Relaxed crystal structures

Zr3Zn (I4/mmm), relaxed in PBEsol:
{"group": "I4/mmm", "cell": {"a": 4.232, "c": 8.846}, "sites": [["Zr", "2a", 0, 0, 0], ["Zr", "4d", 0, 0.5, 0.25], ["Zn", "2b", 0, 0, 0.5]]}
